Relaxed structures: Fd-3m ZrW2(100) on Fdd2 TiP2S6(100)

4 cells of ZrW2(100) on 1 of TiP2S6(100), with [01-1] along [010]; the film is strained by +2.9% and −2.1% in the plane and −0.3% along its normal. The learned potential PET-MAD placed the film on the substrate, for up to three pairs of terminations. DFT then relaxed up to 6 Å on each side of the interface, with the rest of the substrate held and the rest of the film rigid, and the same atoms of each slab alone.

The interface (20 P, 60 S, 10 Ti, 56 W and 28 Zr atoms), relaxed in r2SCAN+rVV10:
174
Lattice="11.07 0 0 -5.535 10.5319 0 0 0 46.08" pbc="T T F"
S 7.407 0.259 7.017
S 8.138 3.623 7.292
P 7.427 1.815 8.116
S 5.141 5.648 8.55
S 5.674 8.954 8.9
S -0.288 1.654 9.034
S 5.776 2.41 9.168
Ti 7.094 4.406 9.175
P 5.964 7.119 9.661
P 8.917 1.783 9.804
S -3.229 6.522 10.12
S 2.419 0.289 10.603
Ti 11.048 0.005 10.787
S 8.623 3.552 10.807
S 2.538 3.619 10.914
S 8.647 0.176 10.998
S 2.896 7.027 11.005
P 4.831 7.132 11.577
P 2.087 1.854 11.817
S 5.469 8.806 12.514
S 0.234 1.638 12.589
S 0.334 5.537 12.565
Ti 2.753 5.269 12.692
S 5.201 5.484 12.671
S 5.335 1.664 12.819
S 0.223 8.876 12.843
P 3.464 1.858 13.552
P 0.696 7.123 13.757
S 7.962 0.273 14.485
S 3.02 3.612 14.468
S 2.557 6.91 14.51
Ti 5.535 0.005 14.609
S 3.108 0.273 14.733
S -2.557 6.91 14.708
S 8.05 3.612 14.75
P -0.696 7.123 15.46
P 7.606 1.858 15.666
S 5.745 1.644 16.418
S 5.875 5.539 16.393
S -0.253 8.878 16.376
Ti -2.768 5.271 16.517
S -0.21 1.644 16.616
S -0.34 5.539 16.641
S 5.788 8.878 16.659
P 8.999 1.858 17.369
P 6.231 7.123 17.574
S 2.427 0.273 18.302
S 8.555 3.612 18.284
S -2.978 6.91 18.327
Ti 0 0.005 18.426
S 8.643 0.273 18.549
S 2.978 6.91 18.524
S 2.515 3.612 18.567
P 4.839 7.123 19.277
P 2.071 1.858 19.482
S 0.21 1.644 20.235
S 0.34 5.539 20.21
S 5.282 8.878 20.193
Ti 2.768 5.271 20.334
S 5.325 1.644 20.433
S 5.195 5.539 20.458
S 0.253 8.878 20.475
P 3.464 1.858 21.186
P 0.649 7.106 21.405
S 7.926 0.092 22.04
S 3.028 3.635 22.079
S -2.615 6.148 22.213
S 2.491 6.886 22.209
Ti 0.008 10.482 22.211
S 3.11 0.336 22.407
P -0.943 6.946 22.96
S 8.638 3.116 23.23
S -0.978 8.8 23.733
P 8.086 1.201 23.787
S 6.029 1.171 24.327
S -0.331 5.494 24.3
Ti 8.231 5.219 24.586
S 6.474 6.93 24.6
S -4.997 10.354 24.584
S 2.649 4.874 25.333
Ti 3.891 10.259 25.506
S 6.717 3.857 25.836
S 0.531 3.189 26
S 3.58 8.069 26.003
P -4.529 8.746 25.967
S 0.705 8.694 26.095
S 3.685 1.681 26.579
P 9.053 1.702 26.688
S -2.021 6.872 26.657
P 4.006 5.257 26.786
Zr 0.696 5.929 26.795
Zr 6.409 0.695 26.983
Zr 0.876 0.834 27.049
Zr 6.446 6.096 27.078
W 2.354 3.538 27.687
W 5.1 3.341 27.833
W 7.82 3.332 27.919
W -3.209 8.66 27.937
W 2.286 8.652 27.925
W 5.017 8.678 27.896
W -0.615 3.365 28.032
W -0.61 8.601 28.015
Zr 3.636 0.699 28.935
Zr 9.175 0.655 29.019
Zr -1.899 5.914 29.009
Zr 3.617 6.055 29.087
W 0.892 2.077 29.798
W 6.399 2.05 29.808
W 0.902 4.673 29.761
W 6.409 4.688 29.833
W 0.855 7.31 29.804
W 0.863 9.944 29.813
W -4.655 9.974 29.81
W 6.402 7.351 29.858
Zr 3.646 3.363 30.722
Zr 9.17 3.319 30.819
Zr -1.908 8.606 30.799
Zr 3.631 8.633 30.805
W 2.258 0.735 31.73
W 5.023 0.729 31.738
W 7.77 0.726 31.747
W 10.571 0.724 31.746
W -0.496 5.982 31.741
W 2.233 5.983 31.743
W 7.787 5.992 31.739
W 5.028 5.994 31.753
Zr 0.872 3.359 32.675
Zr 6.407 3.359 32.675
Zr 0.872 8.625 32.675
Zr 6.407 8.625 32.675
W 3.64 2.041 33.624
W 9.175 2.041 33.624
W -1.896 4.675 33.625
W 3.639 4.675 33.625
W -1.895 7.307 33.624
W 3.64 7.307 33.624
W -1.896 9.941 33.625
W 3.639 9.941 33.625
Zr 0.872 0.725 34.589
Zr 6.407 0.725 34.589
Zr 0.872 5.991 34.589
Zr 6.407 5.991 34.589
W -0.512 3.358 35.532
W 2.255 3.357 35.534
W 5.023 3.358 35.532
W 7.79 3.357 35.534
W -3.28 8.623 35.534
W -0.512 8.624 35.532
W 2.255 8.623 35.534
W 5.023 8.624 35.532
Zr 3.64 0.724 36.465
Zr 9.175 0.724 36.465
Zr -1.895 5.99 36.465
Zr 3.64 5.99 36.465
W 0.873 2.044 37.436
W 6.408 2.044 37.436
W 0.875 4.668 37.429
W 6.41 4.668 37.429
W 0.873 7.31 37.436
W 6.408 7.31 37.436
W -4.66 9.934 37.429
W 0.875 9.934 37.429
Zr 3.642 3.36 38.295
Zr 9.177 3.36 38.295
Zr -1.893 8.626 38.295
Zr 3.642 8.626 38.295
W 2.358 0.725 39.126
W 4.924 0.727 39.126
W 7.894 0.725 39.126
W 10.459 0.727 39.126
W -0.611 5.993 39.126
W 2.358 5.99 39.126
W 4.924 5.993 39.126
W 7.894 5.99 39.126

The strained slab of Fd-3m ZrW2(100) alone (56 W and 28 Zr atoms), relaxed in r2SCAN+rVV10:
84
Lattice="11.07 0 0 -5.535 10.5319 0 0 0 25.6" pbc="T T F"
Zr 6.393 0.74 6.842
Zr 0.861 0.762 6.842
Zr 0.86 6.017 6.841
Zr 6.395 6.018 6.845
W -0.574 3.381 7.634
W 2.292 3.377 7.635
W 4.959 3.379 7.635
W 7.831 3.374 7.635
W -3.238 8.645 7.635
W -0.572 8.648 7.634
W 2.292 8.643 7.634
W 4.957 8.649 7.636
Zr 3.628 0.745 8.567
Zr 9.162 0.745 8.567
Zr -1.908 6.011 8.568
Zr 3.628 6.011 8.568
W 0.859 2.068 9.46
W 6.395 2.067 9.46
W 0.86 4.69 9.459
W 6.396 4.689 9.459
W 0.86 7.333 9.461
W 6.394 7.334 9.459
W -4.675 9.956 9.459
W 0.86 9.955 9.46
Zr 3.628 3.377 10.408
Zr 9.162 3.378 10.409
Zr -1.908 8.644 10.408
Zr 3.628 8.643 10.409
W 2.239 0.744 11.372
W 5.016 0.745 11.371
W 7.774 0.746 11.372
W 10.552 0.743 11.371
W -0.519 6.01 11.372
W 2.239 6.011 11.372
W 5.017 6.01 11.37
W 7.773 6.011 11.37
Zr 0.86 3.378 12.307
Zr 6.395 3.378 12.307
Zr 0.859 8.644 12.307
Zr 6.395 8.644 12.307
W 3.628 2.06 13.256
W 9.163 2.06 13.256
W -1.908 4.693 13.258
W 3.627 4.693 13.258
W -1.907 7.326 13.256
W 3.628 7.326 13.256
W -1.908 9.959 13.258
W 3.627 9.959 13.258
Zr 0.86 0.744 14.221
Zr 6.395 0.744 14.221
Zr 0.86 6.01 14.221
Zr 6.395 6.01 14.221
W -0.524 3.377 15.165
W 2.243 3.376 15.166
W 5.011 3.377 15.165
W 7.778 3.376 15.166
W -3.292 8.642 15.166
W -0.524 8.643 15.165
W 2.243 8.642 15.166
W 5.011 8.643 15.165
Zr 3.628 0.743 16.097
Zr 9.163 0.743 16.097
Zr -1.907 6.009 16.097
Zr 3.628 6.009 16.097
W 0.861 2.062 17.068
W 6.396 2.062 17.068
W 0.863 4.687 17.061
W 6.398 4.687 17.061
W 0.861 7.328 17.068
W 6.396 7.328 17.068
W -4.673 9.953 17.061
W 0.863 9.953 17.061
Zr 3.63 3.379 17.927
Zr 9.165 3.379 17.927
Zr -1.905 8.645 17.927
Zr 3.63 8.645 17.927
W 2.346 0.743 18.758
W 4.912 0.745 18.758
W 7.881 0.743 18.758
W 10.447 0.745 18.758
W -0.623 6.011 18.758
W 2.346 6.009 18.758
W 4.912 6.011 18.758
W 7.881 6.009 18.758

The interface (20 P, 60 S, 10 Ti, 56 W and 28 Zr atoms), relaxed in r2SCAN+rVV10:
174
Lattice="11.07 0 0 -5.535 10.5319 0 0 0 48" pbc="T T F"
S 7.407 0.259 7.406
S 8.138 3.623 7.681
P 7.427 1.815 8.505
S 5.141 5.648 8.939
S 5.674 8.954 9.289
S -0.288 1.654 9.423
S 5.776 2.41 9.556
Ti 7.094 4.406 9.564
P 5.964 7.119 10.05
P 8.917 1.783 10.193
S -3.229 6.522 10.509
S 2.419 0.289 10.992
Ti 11.048 0.005 11.176
S 8.623 3.552 11.196
S 2.538 3.619 11.303
S 8.647 0.176 11.387
S 2.896 7.027 11.393
P 4.831 7.132 11.966
P 2.087 1.854 12.206
S 5.469 8.806 12.903
S 0.234 1.638 12.978
S 0.334 5.537 12.954
Ti 2.753 5.269 13.081
S 5.201 5.484 13.06
S 5.335 1.664 13.208
S 0.223 8.876 13.232
P 3.464 1.858 13.941
P 0.696 7.123 14.146
S 7.962 0.273 14.874
S 3.02 3.612 14.857
S 2.557 6.91 14.899
Ti 5.535 0.005 14.998
S 3.108 0.273 15.122
S 8.05 3.612 15.139
S -2.557 6.91 15.097
P -0.696 7.123 15.849
P 7.606 1.858 16.055
S 5.745 1.644 16.807
S 5.875 5.539 16.782
S -0.253 8.878 16.765
Ti -2.768 5.271 16.906
S -0.21 1.644 17.005
S -0.34 5.539 17.03
S 5.788 8.878 17.047
P 8.999 1.858 17.758
P 6.231 7.123 17.963
S 2.427 0.273 18.691
S 8.555 3.612 18.673
S -2.978 6.91 18.716
Ti 0 0.005 18.815
S 8.643 0.273 18.938
S 2.978 6.91 18.913
S 2.515 3.612 18.956
P 4.839 7.123 19.666
P 2.071 1.858 19.871
S 0.21 1.644 20.624
S 0.34 5.539 20.599
S 5.282 8.878 20.582
Ti 2.768 5.271 20.723
S 5.325 1.644 20.822
S 5.195 5.539 20.847
S 0.253 8.878 20.864
P 3.464 1.858 21.575
P 0.665 7.114 21.773
S 3.003 3.626 22.474
S -2.651 6.723 22.564
S 2.514 6.886 22.559
S 2.471 10.472 22.631
Ti 0.046 10.508 22.662
S 3.176 0.344 22.861
P -0.822 7.038 23.383
S 9.023 2.838 23.895
S 5.928 5.465 24.209
P 5.14 7.507 24.191
S -4.435 8.88 24.199
P 7.957 1.12 24.285
Ti 8.173 5.038 24.264
S -0.448 5.377 24.446
S -0.461 8.777 24.364
S 5.979 1.329 24.707
P 3.617 10.512 25.931
Ti 5.575 9.002 26.276
S 8.04 5.383 26.608
S -3.257 10.333 26.693
S 2.162 9.301 26.864
S 5.136 3.753 27.243
S -0.15 6.779 27.238
S 4.932 6.9 27.272
S 8.148 2.188 28.276
P 2.063 3.059 28.343
W 9.398 0.059 28.377
W 6.521 5.355 28.42
W 3.728 5.225 28.509
W -1.743 5.444 28.549
W 6.454 0.02 28.581
W 0.885 0.085 28.556
W 0.998 5.293 28.58
W -1.724 10.492 28.582
Zr 5.147 2.613 29.484
Zr -0.432 2.712 29.483
Zr -0.346 8.002 29.452
Zr 5.128 8.012 29.511
W 7.89 4.003 30.339
W 2.396 1.392 30.389
W -3.16 6.637 30.37
W 2.382 6.641 30.393
W -3.159 9.301 30.373
W 2.364 9.277 30.377
W 7.897 1.307 30.516
W 2.394 4.051 30.569
Zr 10.679 0.087 31.349
Zr -0.375 5.334 31.344
Zr 5.152 5.328 31.31
Zr 5.154 0.042 31.385
W 0.982 2.679 32.313
W 3.775 2.675 32.321
W 6.53 2.699 32.303
W 9.296 2.699 32.297
W -1.779 7.961 32.298
W 0.995 7.95 32.314
W 3.764 7.961 32.301
W 6.534 7.958 32.291
Zr 2.377 0.048 33.235
Zr 7.91 5.326 33.224
Zr 7.922 0.044 33.264
Zr 2.39 5.335 33.278
W -0.386 1.372 34.198
W 5.149 1.372 34.198
W -0.384 4.004 34.197
W 5.151 4.004 34.197
W -0.386 6.637 34.198
W 5.149 6.637 34.198
W -0.384 9.27 34.197
W 5.151 9.27 34.197
Zr 2.382 2.689 35.148
Zr 7.917 2.689 35.148
Zr -3.153 7.955 35.148
Zr 2.382 7.955 35.148
W 0.991 0.056 36.096
W 3.773 0.055 36.096
W 6.526 0.056 36.096
W 9.308 0.055 36.096
W -1.762 5.321 36.096
W 0.991 5.322 36.096
W 3.773 5.321 36.096
W 6.526 5.322 36.096
Zr -0.386 2.687 37.041
Zr 5.149 2.687 37.041
Zr -0.386 7.953 37.041
Zr 5.149 7.953 37.041
W 2.384 1.37 37.981
W 7.919 1.37 37.981
W 2.383 4.008 37.987
W 7.918 4.008 37.987
W -3.151 6.636 37.981
W 2.384 6.636 37.981
W -3.152 9.273 37.987
W 2.383 9.273 37.987
Zr 5.154 0.056 38.938
Zr 10.689 0.056 38.938
Zr -0.381 5.322 38.938
Zr 5.154 5.322 38.938
W 0.965 2.691 39.81
W 3.804 2.69 39.812
W 6.5 2.691 39.81
W 9.339 2.69 39.812
W -1.731 7.956 39.812
W 0.965 7.957 39.81
W 3.804 7.956 39.812
W 6.5 7.957 39.81
Zr 2.382 0.071 40.596
Zr 7.917 0.071 40.596
Zr 2.382 5.337 40.596
Zr 7.917 5.337 40.596

The strained slab of Fd-3m ZrW2(100) alone (56 W and 28 Zr atoms), relaxed in r2SCAN+rVV10:
84
Lattice="11.07 0 0 -5.535 10.5319 0 0 0 25.6" pbc="T T F"
W 4.035 0.107 6.84
W 9.57 0.108 6.839
W 1.021 5.174 6.839
W 6.556 5.174 6.839
W -1.498 5.374 6.839
W 4.037 5.374 6.839
W -4.513 10.44 6.839
W 1.022 10.44 6.839
Zr -0.239 2.64 7.646
Zr 5.296 2.64 7.646
Zr -0.239 7.907 7.646
Zr 5.296 7.907 7.646
W 2.523 1.322 8.54
W 8.058 1.322 8.539
W 2.534 3.959 8.539
W 8.069 3.959 8.539
W -3.012 6.588 8.539
W 2.523 6.588 8.539
W -3.001 9.225 8.539
W 2.534 9.225 8.539
Zr 5.296 0.008 9.532
Zr 10.831 0.008 9.532
Zr -0.239 5.274 9.533
Zr 5.296 5.274 9.533
W 1.143 2.642 10.452
W 3.914 2.64 10.452
W 6.678 2.642 10.452
W 9.449 2.64 10.452
W -1.621 7.906 10.452
W 1.144 7.907 10.452
W 3.914 7.906 10.452
W 6.679 7.907 10.452
Zr 2.529 0.008 11.406
Zr 8.063 0.008 11.406
Zr 2.528 5.274 11.406
Zr 8.063 5.274 11.406
W -0.24 1.325 12.352
W 5.295 1.325 12.352
W -0.238 3.957 12.35
W 5.297 3.957 12.35
W -0.24 6.59 12.352
W 5.295 6.59 12.352
W -0.238 9.223 12.35
W 5.297 9.223 12.35
Zr 2.528 2.642 13.301
Zr 8.063 2.642 13.301
Zr -3.007 7.908 13.301
Zr 2.528 7.908 13.301
W 1.137 0.009 14.249
W 3.919 0.008 14.25
W 6.672 0.009 14.249
W 9.454 0.008 14.25
W -1.616 5.274 14.25
W 1.137 5.275 14.249
W 3.919 5.274 14.25
W 6.672 5.275 14.249
Zr -0.24 2.64 15.194
Zr 5.295 2.64 15.194
Zr -0.24 7.906 15.194
Zr 5.295 7.906 15.194
W 2.53 1.323 16.135
W 8.065 1.323 16.135
W 2.529 3.961 16.141
W 8.064 3.961 16.141
W -3.005 6.589 16.135
W 2.53 6.589 16.135
W -3.006 9.226 16.141
W 2.529 9.226 16.141
Zr 5.3 0.009 17.092
Zr 10.835 0.009 17.092
Zr -0.235 5.275 17.092
Zr 5.3 5.275 17.092
W 1.111 2.644 17.963
W 3.95 2.643 17.965
W 6.646 2.644 17.963
W 9.485 2.643 17.965
W -1.585 7.909 17.965
W 1.111 7.91 17.963
W 3.95 7.909 17.965
W 6.646 7.91 17.963
Zr 2.528 0.024 18.75
Zr 8.063 0.024 18.75
Zr 2.528 5.29 18.75
Zr 8.063 5.29 18.75
